Relaxed structures: P63/mmc MoSe2(0001) on I-42m Cu2CdGeSe4(001)

10 cells of MoSe2(0001) on 3 of Cu2CdGeSe4(001), with [1-100] along [100]; the film is strained by +4.3% and +0.4% in the plane and −0.9% along its normal. The learned potential PET-MAD placed the film on the substrate, for up to three pairs of terminations. DFT then relaxed up to 6 Å on each side of the interface, with the rest of the substrate held and the rest of the film rigid, and the same atoms of each slab alone.

The interface (12 Cd, 24 Cu, 12 Ge, 40 Mo and 128 Se atoms), relaxed in r2SCAN+rVV10:
216
Lattice="5.754 0 0 0 17.2621 0 0 0 60.48" pbc="T T F"
Cu 2.879 0.012 7.476
Se 4.601 1.435 7.531
Se 1.166 4.33 7.529
Cu 2.879 5.766 7.476
Se 4.601 7.189 7.531
Se 1.166 10.084 7.529
Cu 2.879 11.52 7.476
Se 4.601 12.944 7.531
Se 1.166 15.838 7.529
Cd 2.874 2.876 8.984
Cd 2.874 8.63 8.984
Cd 2.874 14.384 8.984
Ge 5.753 -0.002 9.057
Ge 5.753 5.752 9.057
Ge 5.753 11.506 9.057
Se 1.338 1.329 10.545
Se 4.413 4.424 10.545
Se 1.338 7.083 10.545
Se 4.413 10.178 10.545
Se 1.338 12.837 10.545
Se 4.413 15.932 10.545
Cu 2.877 0 11.794
Cu 0 2.877 11.794
Cu 2.877 5.754 11.794
Cu 0 8.631 11.794
Cu 2.877 11.508 11.794
Cu 0 14.385 11.794
Se 4.204 1.55 13.058
Se 1.55 4.204 13.058
Se 4.204 7.304 13.058
Se 1.55 9.958 13.058
Se 4.204 13.058 13.058
Se 1.55 15.712 13.058
Cd 0 0 14.554
Ge 2.877 2.877 14.554
Cd 0 5.754 14.554
Ge 2.877 8.631 14.554
Cd 0 11.508 14.554
Ge 2.877 14.385 14.554
Se 1.55 1.55 16.05
Se 4.204 4.204 16.05
Se 1.55 7.304 16.05
Se 4.204 9.958 16.05
Se 1.55 13.058 16.05
Se 4.204 15.712 16.05
Cu 2.877 0 17.313
Cu 0 2.877 17.313
Cu 2.877 5.754 17.313
Cu 0 8.631 17.313
Cu 2.877 11.508 17.313
Cu 0 14.385 17.313
Se 4.427 1.327 18.576
Se 1.327 4.427 18.576
Se 4.427 7.081 18.576
Se 1.327 10.181 18.576
Se 4.427 12.835 18.576
Se 1.327 15.935 18.576
Ge 0 0 20.072
Cd 2.877 2.877 20.072
Ge 0 5.754 20.072
Cd 2.877 8.631 20.072
Ge 0 11.508 20.072
Cd 2.877 14.385 20.072
Se 1.327 1.327 21.568
Se 4.427 4.427 21.568
Se 1.327 7.081 21.568
Se 4.427 10.181 21.568
Se 1.327 12.835 21.568
Se 4.427 15.935 21.568
Cu 2.879 0.001 22.837
Cu 0.001 2.878 22.818
Cu 2.874 5.752 22.836
Cu 0.006 8.635 22.825
Cu 2.878 11.509 22.828
Cu 5.747 14.379 22.824
Se 4.225 1.548 24.081
Se 1.527 4.211 24.086
Se 4.226 7.296 24.078
Se 1.547 9.964 24.083
Se 4.2 13.059 24.086
Se 1.521 15.723 24.078
Ge 2.876 2.877 25.546
Cd 5.751 5.768 25.642
Ge 2.896 8.638 25.55
Cd 5.753 11.512 25.607
Ge 2.848 14.382 25.553
Cd 5.745 17.249 25.64
Se 1.72 1.441 27.085
Se 4.038 4.301 27.097
Se 1.727 7.207 27.072
Se 4.117 10.029 27.077
Se 1.623 13 27.089
Se 4.009 15.82 27.072
Cu 5.753 2.865 27.355
Cu 5.74 8.541 27.749
Cu 0.01 14.503 27.745
Se 5.72 1.24 30.243
Se 5.716 8.15 30.245
Se 5.733 11.586 30.245
Se 0.004 15.023 30.244
Se 2.847 2.959 30.263
Se 5.742 4.683 30.253
Se 2.855 6.398 30.262
Se 2.832 9.864 30.263
Se 2.877 13.31 30.271
Se 2.844 16.78 30.252
Mo 1.903 1.234 31.887
Mo 4.781 2.96 31.883
Mo 1.91 4.682 31.897
Mo 4.781 6.406 31.886
Mo 1.906 8.133 31.883
Mo 4.773 9.87 31.881
Mo 1.907 11.589 31.892
Mo 4.798 13.307 31.89
Mo 1.928 15.041 31.886
Mo 4.782 16.768 31.871
Se 5.722 1.228 33.508
Se 2.853 2.954 33.523
Se 5.726 4.683 33.518
Se 2.854 6.412 33.523
Se 5.723 8.139 33.505
Se 2.848 9.859 33.52
Se 5.729 11.585 33.52
Se 2.865 13.315 33.524
Se 5.74 15.047 33.504
Se 2.862 16.771 33.515
Se 1.918 1.231 36.725
Se 4.795 2.957 36.725
Se 1.918 4.683 36.725
Se 4.795 6.41 36.725
Se 1.918 8.136 36.725
Se 4.795 9.862 36.725
Se 1.918 11.588 36.725
Se 4.795 13.314 36.725
Se 1.918 15.041 36.725
Se 4.795 16.767 36.725
Mo 5.74 1.231 38.361
Mo 2.863 2.957 38.361
Mo 5.74 4.684 38.361
Mo 2.863 6.41 38.361
Mo 5.74 8.136 38.361
Mo 2.863 9.862 38.361
Mo 5.74 11.588 38.361
Mo 2.863 13.315 38.361
Mo 5.74 15.041 38.361
Mo 2.863 16.767 38.361
Se 1.917 1.231 39.997
Se 4.794 2.957 39.997
Se 1.917 4.684 39.997
Se 4.794 6.41 39.997
Se 1.917 8.136 39.997
Se 4.794 9.862 39.997
Se 1.917 11.588 39.997
Se 4.794 13.315 39.997
Se 1.917 15.041 39.997
Se 4.794 16.767 39.997
Se 5.74 1.225 43.222
Se 2.863 2.951 43.222
Se 5.74 4.678 43.222
Se 2.863 6.404 43.222
Se 5.74 8.13 43.222
Se 2.863 9.856 43.222
Se 5.74 11.582 43.222
Se 2.863 13.309 43.222
Se 5.74 15.035 43.222
Se 2.863 16.761 43.222
Mo 1.919 1.225 44.858
Mo 4.795 2.951 44.858
Mo 1.919 4.677 44.858
Mo 4.795 6.404 44.858
Mo 1.919 8.13 44.858
Mo 4.795 9.856 44.858
Mo 1.919 11.582 44.858
Mo 4.795 13.308 44.858
Mo 1.919 15.035 44.858
Mo 4.795 16.761 44.858
Se 5.741 1.224 46.494
Se 2.864 2.95 46.494
Se 5.741 4.676 46.494
Se 2.864 6.402 46.494
Se 5.741 8.128 46.494
Se 2.864 9.855 46.494
Se 5.741 11.581 46.494
Se 2.864 13.307 46.494
Se 5.741 15.033 46.494
Se 2.864 16.759 46.494
Se 1.942 1.229 49.744
Se 4.819 2.955 49.744
Se 1.942 4.681 49.744
Se 4.819 6.407 49.744
Se 1.942 8.133 49.744
Se 4.819 9.86 49.744
Se 1.942 11.586 49.744
Se 4.819 13.312 49.744
Se 1.942 15.038 49.744
Se 4.819 16.765 49.744
Mo 0.01 1.23 51.369
Mo 2.887 2.957 51.369
Mo 0.01 4.683 51.369
Mo 2.887 6.409 51.369
Mo 0.01 8.135 51.369
Mo 2.887 9.861 51.369
Mo 0.01 11.588 51.369
Mo 2.887 13.314 51.369
Mo 0.01 15.04 51.369
Mo 2.887 16.766 51.369
Se 1.944 1.23 52.999
Se 4.821 2.957 52.999
Se 1.944 4.683 52.999
Se 4.821 6.409 52.999
Se 1.944 8.135 52.999
Se 4.821 9.862 52.999
Se 1.944 11.588 52.999
Se 4.821 13.314 52.999
Se 1.944 15.04 52.999
Se 4.821 16.766 52.999

The strained slab of P63/mmc MoSe2(0001) alone (40 Mo and 80 Se atoms), relaxed in r2SCAN+rVV10:
120
Lattice="5.754 0 0 0 17.2621 0 0 0 35.84" pbc="T T F"
Se 5.707 1.231 6.539
Se 2.83 2.958 6.539
Se 5.707 4.684 6.539
Se 2.83 6.41 6.539
Se 5.707 8.136 6.539
Se 2.83 9.863 6.539
Se 5.707 11.589 6.539
Se 2.83 13.315 6.539
Se 5.707 15.041 6.539
Se 2.83 16.767 6.539
Mo 1.885 1.231 8.168
Mo 4.761 2.958 8.168
Mo 1.885 4.684 8.168
Mo 4.761 6.41 8.168
Mo 1.885 8.136 8.168
Mo 4.761 9.862 8.168
Mo 1.885 11.588 8.168
Mo 4.761 13.315 8.168
Mo 1.885 15.041 8.168
Mo 4.761 16.767 8.168
Se 5.707 1.231 9.8
Se 2.83 2.957 9.8
Se 5.707 4.684 9.8
Se 2.83 6.41 9.8
Se 5.707 8.136 9.8
Se 2.83 9.862 9.8
Se 5.707 11.588 9.8
Se 2.83 13.315 9.8
Se 5.707 15.041 9.8
Se 2.83 16.767 9.8
Se 1.906 1.231 13.031
Se 4.782 2.958 13.031
Se 1.906 4.684 13.031
Se 4.782 6.41 13.031
Se 1.906 8.136 13.031
Se 4.782 9.863 13.031
Se 1.906 11.589 13.031
Se 4.782 13.315 13.031
Se 1.906 15.041 13.031
Se 4.782 16.767 13.031
Mo 5.727 1.232 14.667
Mo 2.85 2.958 14.667
Mo 5.727 4.684 14.667
Mo 2.85 6.41 14.667
Mo 5.727 8.136 14.667
Mo 2.85 9.863 14.667
Mo 5.727 11.589 14.667
Mo 2.85 13.315 14.667
Mo 5.727 15.041 14.667
Mo 2.85 16.767 14.667
Se 1.904 1.232 16.303
Se 4.781 2.958 16.303
Se 1.904 4.684 16.303
Se 4.781 6.41 16.303
Se 1.904 8.136 16.303
Se 4.781 9.863 16.303
Se 1.904 11.589 16.303
Se 4.781 13.315 16.303
Se 1.904 15.041 16.303
Se 4.781 16.768 16.303
Se 5.727 1.226 19.529
Se 2.85 2.952 19.529
Se 5.727 4.678 19.529
Se 2.85 6.404 19.529
Se 5.727 8.13 19.529
Se 2.85 9.857 19.529
Se 5.727 11.583 19.529
Se 2.85 13.309 19.529
Se 5.727 15.035 19.529
Se 2.85 16.762 19.529
Mo 1.906 1.225 21.164
Mo 4.783 2.952 21.164
Mo 1.906 4.678 21.164
Mo 4.783 6.404 21.164
Mo 1.906 8.13 21.164
Mo 4.783 9.856 21.164
Mo 1.906 11.583 21.164
Mo 4.783 13.309 21.164
Mo 1.906 15.035 21.164
Mo 4.783 16.761 21.164
Se 5.728 1.224 22.8
Se 2.851 2.95 22.8
Se 5.728 4.676 22.8
Se 2.851 6.403 22.8
Se 5.728 8.129 22.8
Se 2.851 9.855 22.8
Se 5.728 11.581 22.8
Se 2.851 13.307 22.8
Se 5.728 15.034 22.8
Se 2.851 16.76 22.8
Se 1.929 1.229 26.05
Se 4.806 2.955 26.05
Se 1.929 4.681 26.05
Se 4.806 6.408 26.05
Se 1.929 8.134 26.05
Se 4.806 9.86 26.05
Se 1.929 11.586 26.05
Se 4.806 13.313 26.05
Se 1.929 15.039 26.05
Se 4.806 16.765 26.05
Mo 5.751 1.231 27.675
Mo 2.874 2.957 27.675
Mo 5.751 4.683 27.675
Mo 2.874 6.41 27.675
Mo 5.751 8.136 27.675
Mo 2.874 9.862 27.675
Mo 5.751 11.588 27.675
Mo 2.874 13.314 27.675
Mo 5.751 15.041 27.675
Mo 2.874 16.767 27.675
Se 1.931 1.231 29.306
Se 4.808 2.957 29.306
Se 1.931 4.683 29.306
Se 4.808 6.41 29.306
Se 1.931 8.136 29.306
Se 4.808 9.862 29.306
Se 1.931 11.588 29.306
Se 4.808 13.314 29.306
Se 1.931 15.041 29.306
Se 4.808 16.767 29.306
